Computed properties of YLu3S3O4 (Amm2)

This crystal was modelled from Y4S3O4 (Amm2; itself a constructed crystal) by replacing 75% of the Y by Lu in an ordered pattern.

How was it computed?
The geometry is from r2SCAN (VASP, 520 eV cutoff) under symmetry constraints. Single-point runs followed with the hybrid HSE06 (VASP). Values from PBEsol (VASP) follow a separate relaxation.

Computing times, on virtual CPUs of a shared Intel Xeon server
Method | k-points | One run
r2SCAN (VASP) | 3×8×8 | not given
r2SCAN (GPAW) | 3×8×8 | 39 min on 8 CPUs
PBEsol (VASP) | 3×8×8 | not given
SCAN (VASP) | 3×8×8 | not given
TM (VASP) | 3×8×8 | not given
HSE06 (VASP) | 2×4×4 | not given
One run is the wall time to compute the 11-atom cell from scratch, at fixed geometry with those k-points, plus any analysis of its bands, orbitals and charges, which differs between methods.

The formation energy's elemental references include the S8 molecule.

Where are the atoms?
data_YLu3S3O4
_symmetry_space_group_name_H-M 'Amm2'
_symmetry_Int_Tables_number 38
_cell_length_a 8.059
_cell_length_b 3.709
_cell_length_c 11.926
_cell_angle_alpha 90
_cell_angle_beta 90
_cell_angle_gamma 90
loop_
_atom_site_label
_atom_site_fract_x
_atom_site_fract_y
_atom_site_fract_z
O1 0 0 0.5945
O2 0.5 0 0.6198
O3 0.2473 0 0.0855
S1 0 0 0.3151
S2 0.3669 0 0.3513
Y1 0 0 0.9982
Lu1 0.5 0 0.0174
Lu2 0.237 0 0.6863

What does the calculation predict?
Property | Method and value
Band gap (eV) | r2SCAN gives 2.27, HSE06 gives 2.99, PBEsol gives 1.80
Formation energy (eV/atom) | r2SCAN gives −3.144, PBEsol gives −2.919
Volume per atom (Å³) | r2SCAN gives 16.21, PBEsol gives 15.79
Harmonic-mean electron mass (m_e) | r2SCAN gives 0.352, PBEsol gives 0.315

In r2SCAN the gap is direct; the valence edge is mainly S p; the conduction edge is mainly S p.

What is known of its stability?
At 0 K, the machine-learned potential MACE-MPA-0 finds it unstable, with imaginary vibration in a supercell of 44 atoms (down to 47i cm⁻¹). Its r2SCAN energy of mixing from Y4S3O4 and Lu4S3O4 in the Amm2 structure is +6 meV/atom.